Relaxed structures from a DFT study of Al substituting for Si at the Σ5 (210)[001] symmetric tilt grain boundary in fluorite NiSi2

They can include metastable forms and reference structures, such as a clean host or a free molecule. Learned potentials proposed many of the starting structures, and made any amorphous part.

A periodic cell (AlNi84Si167), relaxed in r2SCAN with the first 42 atoms held:
252
Lattice="10.7722 0 0 5.3861 12.0437 0 0 0 25.7388" pbc="T T T"
Si 12.147 4.046 0.102
Si 4.014 4.057 0.12
Ni 2.696 5.966 0.09
Si 9.455 10.068 0.102
Si 12.093 10.079 0.12
Ni 10.775 11.988 0.09
Si 9.263 4.115 0.163
Si 6.57 10.136 0.163
Si 6.797 3.93 0.279
Si 14.876 9.952 0.279
Ni 10.621 0.058 0.409
Ni 7.928 6.08 0.409
Si 1.195 1.73 1.262
Si 4.316 1.717 1.298
Si 9.155 1.817 1.287
Si 12.395 7.739 1.298
Si 6.462 7.84 1.287
Si 9.274 7.751 1.262
Ni 6.696 1.787 1.36
Ni 4.003 7.809 1.36
Ni 10.716 3.628 1.915
Ni 8.023 9.65 1.915
Ni 5.268 3.761 1.99
Ni 13.347 9.783 1.99
Si 3.988 5.501 23.761
Si 6.817 5.533 23.784
Si 9.336 5.643 23.813
Si 12.13 5.596 23.805
Si 12.068 11.523 23.761
Si 9.437 11.618 23.805
Si 14.896 11.555 23.784
Si 6.643 11.665 23.813
Ni 5.478 3.757 24.126
Ni 10.667 3.772 24.136
Ni 7.974 9.794 24.136
Ni 13.557 9.779 24.126
Si 9.615 1.795 24.716
Si 6.922 7.817 24.716
Si 6.573 1.77 24.83
Si 3.88 7.792 24.83
Si 2.765 2.062 25.245
Si 10.844 8.084 25.245
Si 12.138 5.445 2.306
Si 3.984 5.641 2.29
Si 9.445 11.467 2.306
Si 12.062 11.663 2.29
Si 6.72 5.474 2.424
Si 9.371 5.473 2.359
Si 6.678 11.495 2.358
Si 14.798 11.496 2.423
Ni 2.7 1.21 3.013
Ni 10.779 7.232 3.014
Ni 8.15 1.219 3.221
Ni 5.458 7.241 3.221
Si 6.715 2.995 3.597
Si 12.112 3.01 3.646
Si 9.419 9.032 3.646
Si 14.794 9.017 3.597
Si 4.008 3.03 3.691
Si 9.451 3.018 3.735
Si 6.758 9.04 3.735
Si 12.087 9.052 3.692
Ni 2.655 4.869 4.143
Ni 10.734 10.89 4.143
Ni 8.101 4.842 4.198
Ni 5.408 10.864 4.196
Si 1.384 0.589 4.834
Si 4.024 0.611 4.83
Si 9.463 6.611 4.835
Si 12.103 6.632 4.831
Si 6.726 0.582 4.875
Si 9.462 0.58 4.902
Si 4.033 6.604 4.874
Si 6.769 6.602 4.902
Ni 5.376 2.386 5.484
Ni 10.834 2.382 5.5
Ni 8.141 8.405 5.5
Ni 13.455 8.407 5.484
Si 4.024 4.22 5.986
Si 6.742 4.188 5.995
Si 9.454 4.203 6.007
Si 12.148 4.225 5.999
Si 6.759 10.226 6.005
Si 9.456 10.248 6
Si 12.105 10.242 5.985
Si 14.82 10.21 5.994
Ni 10.795 5.995 6.639
Ni 8.101 12.018 6.637
Ni 5.385 5.967 6.67
Ni 13.465 11.988 6.67
Si 9.443 1.734 7.246
Si 6.75 7.758 7.246
Si 1.377 1.758 7.268
Si 4.061 1.772 7.291
Si 6.736 1.755 7.275
Si 4.042 7.777 7.275
Si 9.459 7.781 7.267
Si 12.141 7.793 7.291
Ni 2.708 3.603 7.772
Ni 8.109 3.571 7.753
Ni 5.414 9.595 7.753
Ni 10.791 9.626 7.772
Si 9.454 5.361 8.426
Si 12.128 5.381 8.441
Si 6.761 11.386 8.424
Si 9.438 11.404 8.435
Si 4.076 5.348 8.499
Si 6.736 5.324 8.46
Si 14.811 11.345 8.466
Si 12.157 11.37 8.499
Ni 10.781 1.097 9.03
Ni 8.092 7.12 9.026
Ni 5.408 1.122 9.079
Ni 13.486 7.143 9.08
Si 9.46 2.926 9.538
Si 6.77 8.951 9.533
Si 6.78 2.936 9.636
Si 1.338 2.966 9.557
Si 4.043 2.975 9.639
Si 4.087 8.96 9.636
Si 9.421 8.987 9.555
Si 12.12 8.993 9.643
Ni 10.783 4.756 10.241
Ni 8.096 10.78 10.232
Ni 5.432 4.714 10.259
Ni 13.507 10.733 10.267
Si 6.727 0.426 10.935
Si 9.523 0.374 10.949
Si 1.271 0.491 10.906
Si 4.095 0.523 10.89
Si 6.826 6.402 10.94
Si 4.038 6.452 10.934
Si 9.345 6.512 10.911
Si 12.175 6.542 10.895
Ni 8.193 2.246 11.262
Ni 2.606 2.264 11.252
Ni 5.507 8.276 11.258
Ni 10.683 8.286 11.258
Si 9.24 4.224 11.847
Si 6.558 10.252 11.84
Si 12.28 4.253 11.965
Si 9.586 10.277 11.957
Si 5.334 3.947 12.362
Si 13.402 9.964 12.373
Ni 5.385 0.061 12.968
Si 9.589 1.918 13.03
Si 4.067 1.972 12.986
Si 6.712 1.971 12.966
Ni 13.472 6.066 12.95
Si 6.907 7.93 13.027
Si 4.024 8.002 12.96
Si 12.146 7.971 12.999
Si 1.292 2.096 13.144
Si 9.356 8.11 13.141
Ni 5.534 12.006 13.23
Ni 8.226 5.954 13.276
Si 6.882 4.282 14.134
Si 7.011 10.248 14.147
Si 14.973 10.328 14.124
Si 9.695 4.202 14.159
Ni 12.155 4.233 14.237
Si 3.785 4.277 14.167
Ni 9.46 10.26 14.222
Si 11.845 10.316 14.161
Ni 8.142 2.385 14.78
Ni 5.489 8.475 14.77
Ni 2.81 2.252 14.856
Ni 10.871 8.284 14.856
Si 4.102 0.382 15.161
Si 9.481 0.545 15.222
Si 6.715 0.571 15.172
Si 12.156 6.413 15.195
Al 4.021 6.612 15.177
Si 6.764 6.572 15.23
Si 1.357 0.544 15.283
Si 9.428 6.566 15.292
Ni 5.412 4.764 15.899
Ni 13.458 10.828 15.878
Ni 10.691 4.802 16.095
Ni 8.017 10.832 16.091
Si 1.367 3.031 16.463
Si 6.757 2.992 16.526
Si 4.044 9.012 16.501
Si 9.438 9.049 16.47
Si 4.075 2.979 16.561
Si 9.4 2.999 16.608
Si 6.718 9.03 16.607
Si 12.139 9.013 16.562
Ni 5.43 1.141 17.017
Ni 10.751 1.173 17.06
Ni 8.056 7.196 17.069
Ni 13.46 7.194 17.076
Si 4.051 5.42 17.676
Si 6.702 5.419 17.709
Si 12.137 11.423 17.7
Si 14.774 11.445 17.698
Si 9.432 11.462 17.749
Si 9.385 5.438 17.78
Si 12.114 5.439 17.757
Si 6.698 11.461 17.771
Ni 2.704 3.636 18.349
Ni 8.031 3.627 18.384
Ni 5.324 9.657 18.366
Ni 10.773 9.659 18.36
Si 1.336 1.834 18.859
Si 4.056 1.801 18.851
Si 6.707 1.791 18.87
Si 9.409 1.808 18.878
Si 4.005 7.821 18.881
Si 6.702 7.836 18.873
Si 12.117 7.83 18.881
Si 9.414 7.852 18.866
Ni 8.061 0.021 19.508
Ni 2.691 0.059 19.54
Ni 5.364 6.046 19.505
Ni 10.763 6.072 19.554
Si 6.702 4.262 20.136
Si 9.41 4.281 20.127
Si 12.118 4.266 20.144
Si 6.715 10.308 20.114
Si 9.419 10.292 20.148
Si 14.783 10.28 20.137
Si 4.018 4.253 20.152
Si 12.098 10.27 20.16
Ni 5.37 2.417 20.638
Ni 10.75 2.447 20.628
Ni 8.049 8.472 20.625
Ni 13.449 8.444 20.658
Si 6.727 0.641 21.307
Si 1.349 0.698 21.336
Si 9.402 0.657 21.296
Si 4.032 6.664 21.306
Si 6.705 6.68 21.295
Si 9.419 6.72 21.339
Si 4.003 0.674 21.367
Si 12.083 6.696 21.37
Ni 2.677 4.902 21.947
Ni 8.066 4.922 21.904
Ni 5.38 10.945 21.9
Ni 10.755 10.925 21.949
Si 6.739 3.054 22.425
Si 9.396 3.096 22.41
Si 6.702 9.118 22.41
Si 14.823 9.078 22.43
Si 4.041 3.051 22.506
Si 12.079 3.085 22.508
Si 9.384 9.108 22.506
Si 12.118 9.073 22.515
Ni 2.655 1.31 23.136
Ni 8.07 1.268 23.109
Ni 5.377 7.289 23.11
Ni 10.731 7.332 23.136

A periodic cell (AlNi84Si167), relaxed in r2SCAN with the first 42 atoms held:
252
Lattice="10.7722 0 0 5.3861 12.0437 0 0 0 25.7388" pbc="T T T"
Si 12.147 4.046 0.102
Si 4.014 4.057 0.12
Ni 2.696 5.966 0.09
Si 9.455 10.068 0.102
Si 12.093 10.079 0.12
Ni 10.775 11.988 0.09
Si 9.263 4.115 0.163
Si 6.57 10.136 0.163
Si 6.797 3.93 0.279
Si 14.876 9.952 0.279
Ni 10.621 0.058 0.409
Ni 7.928 6.08 0.409
Si 1.195 1.73 1.262
Si 4.316 1.717 1.298
Si 9.155 1.817 1.287
Si 12.395 7.739 1.298
Si 6.462 7.84 1.287
Si 9.274 7.751 1.262
Ni 6.696 1.787 1.36
Ni 4.003 7.809 1.36
Ni 10.716 3.628 1.915
Ni 8.023 9.65 1.915
Ni 5.268 3.761 1.99
Ni 13.347 9.783 1.99
Si 3.988 5.501 23.761
Si 6.817 5.533 23.784
Si 9.336 5.643 23.813
Si 12.13 5.596 23.805
Si 12.068 11.523 23.761
Si 9.437 11.618 23.805
Si 14.896 11.555 23.784
Si 6.643 11.665 23.813
Ni 5.478 3.757 24.126
Ni 10.667 3.772 24.136
Ni 7.974 9.794 24.136
Ni 13.557 9.779 24.126
Si 9.615 1.795 24.716
Si 6.922 7.817 24.716
Si 6.573 1.77 24.83
Si 3.88 7.792 24.83
Si 2.765 2.062 25.245
Si 10.844 8.084 25.245
Si 12.139 5.444 2.306
Si 3.983 5.64 2.29
Si 9.447 11.466 2.304
Si 12.062 11.662 2.29
Si 6.719 5.473 2.422
Si 9.37 5.471 2.358
Si 6.679 11.494 2.359
Si 14.799 11.493 2.424
Ni 2.703 1.208 3.011
Ni 10.778 7.23 3.013
Ni 8.15 1.215 3.222
Ni 5.457 7.237 3.219
Si 6.712 2.991 3.596
Si 12.115 3.007 3.644
Si 9.418 9.029 3.646
Si 14.794 9.014 3.595
Si 4.01 3.028 3.694
Si 9.451 3.014 3.733
Si 6.757 9.036 3.734
Si 12.087 9.05 3.689
Ni 2.656 4.865 4.144
Ni 10.734 10.887 4.144
Ni 8.097 4.837 4.194
Ni 5.408 10.858 4.198
Si 1.385 0.582 4.831
Si 4.023 0.606 4.831
Si 9.457 6.606 4.83
Si 12.104 6.628 4.829
Si 6.727 0.576 4.877
Si 9.463 0.572 4.902
Si 4.034 6.6 4.877
Si 6.767 6.597 4.901
Ni 5.376 2.381 5.488
Ni 10.839 2.372 5.492
Ni 8.137 8.399 5.498
Ni 13.457 8.405 5.477
Si 4.024 4.216 5.992
Si 6.745 4.181 5.997
Si 9.458 4.193 5.995
Si 12.147 4.218 5.997
Si 6.756 10.218 6.01
Si 9.45 10.243 5.996
Si 12.105 10.235 5.986
Si 14.823 10.201 5.998
Ni 10.787 5.984 6.627
Ni 8.095 12.012 6.636
Ni 5.386 5.96 6.669
Ni 13.468 11.979 6.672
Si 9.454 1.721 7.243
Si 6.744 7.751 7.249
Si 6.742 1.746 7.274
Si 1.375 1.752 7.268
Si 4.059 1.763 7.29
Si 4.038 7.769 7.279
Si 9.458 7.773 7.262
Si 12.129 7.788 7.274
Ni 8.13 3.558 7.742
Ni 2.702 3.596 7.771
Ni 5.413 9.585 7.762
Ni 10.781 9.619 7.765
Si 6.753 5.31 8.445
Si 9.454 5.359 8.423
Si 12.118 5.376 8.433
Si 6.76 11.379 8.427
Si 9.433 11.397 8.431
Si 4.076 5.343 8.511
Si 14.811 11.329 8.474
Si 12.158 11.353 8.497
Ni 10.781 1.09 9.034
Ni 8.094 7.12 9.022
Ni 13.453 7.144 9.047
Ni 5.41 1.101 9.07
Si 9.463 2.92 9.541
Si 6.77 8.949 9.544
Si 6.807 2.9 9.618
Si 1.335 2.971 9.558
Si 4.049 2.962 9.627
Si 9.415 8.989 9.554
Si 12.113 8.986 9.636
Si 4.085 8.924 9.662
Ni 5.484 4.654 10.221
Ni 10.773 4.758 10.246
Ni 8.097 10.79 10.238
Ni 13.505 10.722 10.268
Si 6.728 0.418 10.934
Si 1.273 0.502 10.912
Si 4.096 0.533 10.889
Si 6.804 6.406 10.913
Si 9.327 6.509 10.922
Si 12.163 6.549 10.888
Si 9.525 0.36 10.951
Al 4.038 6.389 10.973
Ni 8.2 2.228 11.268
Ni 2.606 2.28 11.256
Ni 5.542 8.3 11.291
Ni 10.671 8.286 11.26
Si 9.233 4.213 11.846
Si 6.56 10.273 11.857
Si 12.306 4.285 11.967
Si 9.579 10.28 11.96
Si 5.301 3.969 12.347
Si 13.386 9.972 12.376
Ni 5.382 0.063 12.96
Si 9.589 1.91 13.038
Si 4.068 1.974 12.988
Si 6.706 1.98 12.962
Si 4.022 7.999 12.978
Si 12.13 7.992 12.997
Si 1.285 2.102 13.145
Ni 13.441 6.099 13.083
Si 6.909 7.937 13.05
Si 9.357 8.117 13.15
Ni 8.231 5.955 13.248
Ni 5.532 11.998 13.274
Si 6.868 4.3 14.113
Si 14.958 10.317 14.127
Si 9.697 4.202 14.156
Ni 12.141 4.222 14.237
Si 3.77 4.299 14.168
Si 6.99 10.239 14.17
Ni 9.458 10.27 14.23
Si 11.836 10.329 14.168
Ni 8.127 2.403 14.783
Ni 5.446 8.431 14.794
Ni 2.811 2.259 14.859
Ni 10.869 8.292 14.865
Si 4.095 0.386 15.161
Si 6.711 0.582 15.171
Si 9.474 0.555 15.228
Si 12.158 6.415 15.18
Si 4.013 6.612 15.181
Si 6.783 6.572 15.223
Si 1.358 0.552 15.295
Si 9.429 6.569 15.289
Ni 5.375 4.818 15.879
Ni 13.457 10.836 15.88
Ni 10.692 4.809 16.095
Ni 8.008 10.832 16.096
Si 1.361 3.032 16.463
Si 6.736 3.02 16.515
Si 4.044 9.038 16.52
Si 9.434 9.054 16.475
Si 4.07 2.996 16.559
Si 9.393 3.007 16.605
Si 6.708 9.031 16.613
Si 12.146 9.014 16.558
Ni 5.425 1.159 17.012
Ni 13.5 7.182 17.023
Ni 10.746 1.185 17.066
Ni 8.053 7.201 17.067
Si 4.053 5.418 17.698
Si 6.692 5.434 17.704
Si 12.123 5.444 17.744
Si 12.134 11.438 17.699
Si 9.433 11.468 17.746
Si 14.773 11.458 17.704
Si 9.385 5.445 17.777
Si 6.694 11.471 17.775
Ni 2.702 3.64 18.352
Ni 8.014 3.641 18.373
Ni 5.324 9.667 18.375
Ni 10.783 9.663 18.355
Si 1.336 1.839 18.863
Si 4.055 1.807 18.853
Si 6.702 1.799 18.869
Si 9.398 1.822 18.877
Si 4.01 7.824 18.874
Si 6.705 7.844 18.878
Si 12.133 7.83 18.859
Si 9.416 7.859 18.863
Ni 8.058 0.03 19.509
Ni 2.695 0.061 19.541
Ni 5.363 6.053 19.509
Ni 10.773 6.081 19.541
Si 6.7 4.267 20.139
Si 9.409 4.29 20.117
Si 12.117 4.271 20.145
Si 6.718 10.314 20.119
Si 9.425 10.294 20.146
Si 14.78 10.289 20.141
Si 4.018 4.254 20.159
Si 12.098 10.276 20.161
Ni 5.369 2.421 20.642
Ni 10.745 2.454 20.625
Ni 13.449 8.444 20.646
Ni 8.053 8.476 20.624
Si 6.725 0.645 21.308
Si 1.348 0.703 21.334
Si 9.4 0.663 21.297
Si 4.031 6.666 21.309
Si 6.707 6.684 21.296
Si 9.426 6.724 21.334
Si 4.004 0.676 21.369
Si 12.084 6.698 21.369
Ni 2.676 4.903 21.949
Ni 8.071 4.927 21.9
Ni 5.379 10.95 21.902
Ni 10.755 10.926 21.95
Si 6.743 3.058 22.425
Si 9.395 3.099 22.41
Si 6.703 9.121 22.41
Si 14.822 9.08 22.427
Si 4.04 3.051 22.51
Si 12.077 3.087 22.507
Si 9.385 9.109 22.507
Si 12.119 9.073 22.511
Ni 2.653 1.31 23.136
Ni 8.07 1.269 23.11
Ni 5.377 7.291 23.11
Ni 10.732 7.332 23.136

A periodic cell (AlNi84Si167), relaxed in r2SCAN with the first 42 atoms held:
252
Lattice="10.7722 0 0 5.3861 12.0437 0 0 0 25.7388" pbc="T T T"
Si 12.147 4.046 0.102
Si 4.014 4.057 0.12
Ni 2.696 5.966 0.09
Si 9.455 10.068 0.102
Si 12.093 10.079 0.12
Ni 10.775 11.988 0.09
Si 9.263 4.115 0.163
Si 6.57 10.136 0.163
Si 6.797 3.93 0.279
Si 14.876 9.952 0.279
Ni 10.621 0.058 0.409
Ni 7.928 6.08 0.409
Si 1.195 1.73 1.262
Si 4.316 1.717 1.298
Si 9.155 1.817 1.287
Si 12.395 7.739 1.298
Si 6.462 7.84 1.287
Si 9.274 7.751 1.262
Ni 6.696 1.787 1.36
Ni 4.003 7.809 1.36
Ni 10.716 3.628 1.915
Ni 8.023 9.65 1.915
Ni 5.268 3.761 1.99
Ni 13.347 9.783 1.99
Si 3.988 5.501 23.761
Si 6.817 5.533 23.784
Si 9.336 5.643 23.813
Si 12.13 5.596 23.805
Si 12.068 11.523 23.761
Si 9.437 11.618 23.805
Si 14.896 11.555 23.784
Si 6.643 11.665 23.813
Ni 5.478 3.757 24.126
Ni 10.667 3.772 24.136
Ni 7.974 9.794 24.136
Ni 13.557 9.779 24.126
Si 9.615 1.795 24.716
Si 6.922 7.817 24.716
Si 6.573 1.77 24.83
Si 3.88 7.792 24.83
Si 2.765 2.062 25.245
Si 10.844 8.084 25.245
Si 12.137 5.445 2.306
Si 3.983 5.641 2.29
Si 9.444 11.467 2.305
Si 12.062 11.663 2.29
Si 6.718 5.474 2.423
Si 9.371 5.472 2.359
Si 6.677 11.495 2.357
Si 14.798 11.496 2.422
Ni 2.699 1.21 3.014
Ni 10.777 7.232 3.014
Ni 8.149 1.219 3.22
Ni 5.457 7.241 3.222
Si 6.713 2.995 3.597
Si 12.111 3.01 3.646
Si 9.417 9.031 3.647
Si 14.792 9.017 3.597
Si 4.006 3.031 3.691
Si 9.449 3.018 3.734
Si 6.757 9.04 3.736
Si 12.085 9.052 3.691
Ni 2.654 4.869 4.144
Ni 10.732 10.89 4.142
Ni 8.099 4.841 4.197
Ni 5.406 10.864 4.196
Si 1.381 0.589 4.835
Si 4.021 0.609 4.831
Si 9.459 6.61 4.835
Si 12.099 6.631 4.832
Si 6.723 0.582 4.873
Si 9.46 0.579 4.901
Si 4.032 6.604 4.876
Si 6.767 6.601 4.903
Ni 5.373 2.385 5.484
Ni 10.831 2.382 5.499
Ni 8.138 8.403 5.503
Ni 13.452 8.407 5.485
Si 4.023 4.22 5.986
Si 6.739 4.188 5.995
Si 9.448 4.202 6.007
Si 12.143 4.225 5.999
Si 6.756 10.225 6.006
Si 9.452 10.247 5.998
Si 12.101 10.241 5.985
Si 14.817 10.21 5.993
Ni 10.788 5.994 6.639
Ni 8.097 12.015 6.639
Ni 5.385 5.966 6.672
Ni 13.461 11.989 6.667
Si 9.439 1.734 7.245
Si 1.374 1.757 7.267
Si 4.056 1.771 7.288
Si 6.731 1.754 7.276
Si 4.039 7.775 7.276
Si 6.748 7.756 7.251
Si 9.452 7.778 7.272
Si 12.135 7.792 7.289
Ni 2.704 3.603 7.769
Ni 8.103 3.571 7.756
Ni 5.41 9.594 7.752
Ni 10.784 9.624 7.77
Si 9.447 5.361 8.429
Si 12.122 5.379 8.438
Si 6.756 11.382 8.428
Si 9.431 11.401 8.437
Si 4.072 5.347 8.497
Si 6.731 5.324 8.469
Si 14.808 11.347 8.462
Si 12.149 11.371 8.494
Ni 10.778 1.097 9.029
Ni 8.086 7.119 9.04
Ni 5.399 1.121 9.078
Ni 13.48 7.139 9.077
Si 9.453 2.922 9.538
Si 6.759 8.948 9.537
Si 6.771 2.936 9.639
Si 1.333 2.966 9.553
Si 4.035 2.973 9.635
Si 4.076 8.96 9.632
Si 9.418 8.987 9.559
Si 12.118 8.994 9.634
Ni 10.778 4.755 10.239
Ni 8.088 10.776 10.239
Ni 5.42 4.712 10.262
Ni 13.499 10.737 10.256
Si 6.72 0.425 10.933
Si 9.518 0.372 10.948
Si 1.265 0.49 10.909
Si 4.088 0.522 10.892
Si 4.029 6.449 10.936
Si 9.346 6.513 10.924
Si 12.17 6.542 10.892
Si 6.819 6.398 10.954
Ni 2.598 2.267 11.249
Ni 8.184 2.24 11.26
Ni 5.485 8.275 11.256
Ni 10.689 8.289 11.256
Si 9.241 4.212 11.842
Si 6.559 10.234 11.847
Si 12.274 4.253 11.96
Si 9.581 10.271 11.96
Si 5.288 3.948 12.366
Si 13.371 9.987 12.362
Ni 5.382 0.057 12.963
Si 9.577 1.922 13.031
Si 4.057 1.957 12.987
Si 6.7 1.986 12.965
Ni 13.467 6.077 12.973
Si 6.883 7.935 13.022
Si 3.997 8.012 12.96
Si 12.147 7.985 12.993
Si 1.286 2.091 13.141
Si 9.358 8.103 13.143
Ni 8.23 5.953 13.202
Ni 5.524 12.01 13.207
Si 6.865 4.288 14.123
Si 14.941 10.35 14.108
Si 9.687 4.208 14.156
Ni 12.152 4.227 14.225
Si 3.759 4.294 14.174
Si 6.963 10.244 14.163
Ni 9.451 10.247 14.226
Si 11.832 10.323 14.165
Ni 8.128 2.394 14.781
Ni 5.394 8.479 14.765
Ni 2.798 2.245 14.855
Ni 10.887 8.278 14.856
Si 4.09 0.374 15.159
Si 6.7 0.581 15.173
Si 9.469 0.554 15.222
Si 12.179 6.4 15.159
Si 4.042 6.604 15.178
Al 6.779 6.59 15.238
Si 1.344 0.54 15.281
Si 9.431 6.573 15.302
Ni 5.344 4.767 15.898
Ni 13.443 10.843 15.879
Ni 10.703 4.803 16.086
Ni 8.001 10.82 16.084
Si 1.36 3.024 16.466
Si 6.731 3.006 16.516
Si 14.803 9.042 16.514
Si 9.447 9.05 16.471
Si 4.05 2.972 16.569
Si 9.394 3.007 16.602
Si 6.707 9.001 16.592
Si 12.149 9.012 16.559
Ni 5.416 1.143 17.017
Ni 13.5 7.171 17.011
Ni 10.745 1.174 17.059
Ni 8.097 7.22 17.127
Si 4.048 5.402 17.703
Si 6.699 5.438 17.689
Si 12.125 5.437 17.745
Si 12.135 11.437 17.705
Si 9.428 11.451 17.742
Si 14.77 11.451 17.701
Si 9.4 5.441 17.78
Si 6.695 11.457 17.768
Ni 2.689 3.628 18.363
Ni 8.019 3.637 18.368
Ni 5.325 9.658 18.364
Ni 10.794 9.661 18.359
Si 1.329 1.825 18.863
Si 4.051 1.798 18.855
Si 6.703 1.794 18.865
Si 9.402 1.818 18.874
Si 4.014 7.814 18.862
Si 6.711 7.842 18.887
Si 12.136 7.82 18.855
Si 9.436 7.862 18.892
Ni 8.064 0.03 19.51
Ni 2.693 0.051 19.538
Ni 5.365 6.047 19.507
Ni 10.785 6.071 19.552
Si 6.703 4.266 20.13
Si 9.412 4.285 20.116
Si 6.715 10.303 20.115
Si 9.427 10.288 20.146
Si 14.784 10.284 20.135
Si 4.017 4.25 20.157
Si 12.119 4.262 20.154
Si 12.105 10.276 20.162
Ni 5.371 2.419 20.638
Ni 10.743 2.446 20.628
Ni 13.453 8.44 20.64
Ni 8.054 8.477 20.64
Si 6.727 0.643 21.307
Si 1.348 0.696 21.333
Si 9.4 0.659 21.299
Si 4.034 6.662 21.307
Si 6.707 6.683 21.296
Si 9.428 6.721 21.335
Si 4.004 0.674 21.366
Si 12.091 6.694 21.372
Ni 8.071 4.925 21.898
Ni 5.378 10.945 21.9
Ni 10.757 10.925 21.948
Ni 2.681 4.899 21.953
Si 6.741 3.058 22.422
Si 9.395 3.097 22.41
Si 6.702 9.12 22.415
Si 14.822 9.077 22.425
Si 4.043 3.048 22.509
Si 12.078 3.085 22.507
Si 9.386 9.11 22.512
Si 12.121 9.072 22.508
Ni 2.654 1.309 23.135
Ni 8.068 1.269 23.111
Ni 5.376 7.289 23.111
Ni 10.734 7.332 23.135
